Relaxed structures from a DFT study of a free-standing (100) film of 6 cation layers cut from cubic (Fm-3m) ZrO2; bare

They can include metastable forms, forms that only their symmetry keeps from distorting, and reference structures, such as a clean host or a free molecule. Many lattices were held, and may come from another functional. Learned potentials proposed many of the starting structures, and made any amorphous part.

A film (24 O and 12 Zr atoms), relaxed in r2SCAN+rVV10:
36
Lattice="5.0797 0 0 0 5.0797 0 0 0 29" pbc="T T F"
O 1.269 1.271 6.978
O 3.809 3.811 6.978
Zr 5.078 0 7.918
Zr 2.538 2.54 7.919
O 3.81 1.272 8.854
O 1.27 3.812 8.854
O 1.271 1.273 9.593
O 3.811 3.813 9.593
Zr 2.539 0.001 10.565
Zr 5.079 2.541 10.565
O 3.809 1.271 11.562
O 1.269 3.811 11.563
O 1.269 1.271 12.186
O 3.809 3.811 12.186
Zr 5.079 0 13.191
Zr 2.539 2.54 13.191
O 3.808 1.27 14.202
O 1.268 3.81 14.202
O 1.268 1.27 14.797
O 3.808 3.809 14.797
Zr 5.077 2.538 15.809
Zr 2.537 5.078 15.809
O 3.807 1.268 16.814
O 1.268 3.808 16.814
O 1.267 1.268 17.437
O 3.807 3.808 17.437
Zr 2.537 2.538 18.435
Zr 5.077 5.078 18.435
O 3.805 1.266 19.407
O 1.265 3.806 19.407
O 1.265 1.266 20.146
O 3.805 3.806 20.146
Zr 5.077 2.538 21.081
Zr 2.537 5.078 21.081
O 3.806 1.268 22.022
O 1.266 3.807 22.022

A film (24 O and 12 Zr atoms), relaxed in r2SCAN+rVV10:
36
Lattice="5.0797 0 0 0 5.0797 0 0 0 29.1" pbc="T T F"
O 1.238 1.256 7.021
O 3.778 3.796 7.021
Zr 2.508 2.526 7.963
Zr 5.047 5.066 7.963
O 3.779 1.257 8.898
O 1.239 3.797 8.898
O 1.239 1.257 9.638
O 3.779 3.797 9.638
Zr 5.044 2.522 10.611
Zr 2.504 5.062 10.611
O 3.774 1.253 11.608
O 1.234 3.793 11.608
O 1.234 1.253 12.235
O 3.774 3.793 12.235
Zr 2.504 2.523 13.24
Zr 5.044 5.062 13.24
O 3.774 1.253 14.25
O 1.234 3.793 14.251
O 1.234 1.253 14.85
O 3.774 3.793 14.85
Zr 5.042 2.521 15.86
Zr 2.502 5.061 15.86
O 3.771 1.253 16.866
O 1.231 3.793 16.865
O 1.23 1.253 17.492
O 3.769 3.793 17.492
Zr 2.499 2.525 18.489
Zr 5.038 5.065 18.489
O 3.764 1.25 19.462
O 1.224 3.79 19.462
O 1.223 1.249 20.202
O 3.763 3.789 20.202
Zr 5.034 2.521 21.137
Zr 2.494 5.06 21.137
O 3.764 1.251 22.079
O 1.224 3.79 22.079

A film (24 O and 12 Zr atoms), relaxed in r2SCAN+rVV10 with its symmetry held:
36
Lattice="5.0797 0 0 0 5.0797 0 0 0 28.9" pbc="T T F"
O 1.27 3.81 7.02
O 3.81 3.81 7.02
Zr 2.54 2.838 8.149
Zr 0 4.782 8.149
O 1.27 1.27 9.191
O 3.81 1.27 9.191
O 1.27 3.81 9.525
O 3.81 3.81 9.525
Zr 2.54 0.098 10.618
Zr 0 2.442 10.618
O 1.27 1.27 11.848
O 3.81 1.27 11.848
O 1.27 3.81 11.962
O 3.81 3.81 11.962
Zr 2.54 2.605 13.184
Zr 0 5.015 13.184
O 1.27 1.27 14.41
O 3.81 1.27 14.41
O 1.27 3.81 14.49
O 3.81 3.81 14.49
Zr 2.54 0.065 15.716
Zr 0 2.475 15.716
O 1.27 1.27 16.938
O 3.81 1.27 16.938
O 1.27 3.81 17.052
O 3.81 3.81 17.052
Zr 2.54 2.638 18.282
Zr 0 4.982 18.282
O 1.27 1.27 19.375
O 3.81 1.27 19.375
O 1.27 3.81 19.709
O 3.81 3.81 19.709
Zr 2.54 0.298 20.751
Zr 0 2.242 20.751
O 1.27 1.27 21.88
O 3.81 1.27 21.88

A film (24 O and 12 Zr atoms), relaxed in r2SCAN+rVV10:
36
Lattice="5.0797 0 0 0 5.0797 0 0 0 28.5" pbc="T T F"
O 0.702 3.28 6.98
O 3.242 4.345 6.98
Zr 2.381 2.851 7.968
Zr 4.92 4.773 7.968
O 1.156 1.18 8.854
O 3.696 1.365 8.855
O 1.217 3.816 9.412
O 3.757 3.807 9.412
Zr 2.454 0.207 10.307
Zr 4.994 2.338 10.308
O 4.334 0.637 11.281
O 1.794 1.907 11.281
O 4.364 3.17 12.088
O 1.824 4.454 12.088
Zr 2.481 2.706 13.054
Zr 5.021 4.918 13.054
O 1.22 1.226 14.042
O 3.76 1.319 14.042
O 1.22 3.766 14.458
O 3.76 3.859 14.458
Zr 2.481 0.167 15.446
Zr 5.021 2.379 15.446
O 4.363 0.631 16.411
O 1.823 1.914 16.412
O 4.333 3.177 17.218
O 1.793 4.447 17.218
Zr 2.454 2.747 18.192
Zr 4.994 4.878 18.192
O 1.217 1.277 19.088
O 3.757 1.268 19.088
O 1.156 3.72 19.645
O 3.696 3.905 19.644
Zr 2.381 0.311 20.532
Zr 4.921 2.234 20.531
O 0.703 0.74 21.52
O 3.242 1.806 21.519
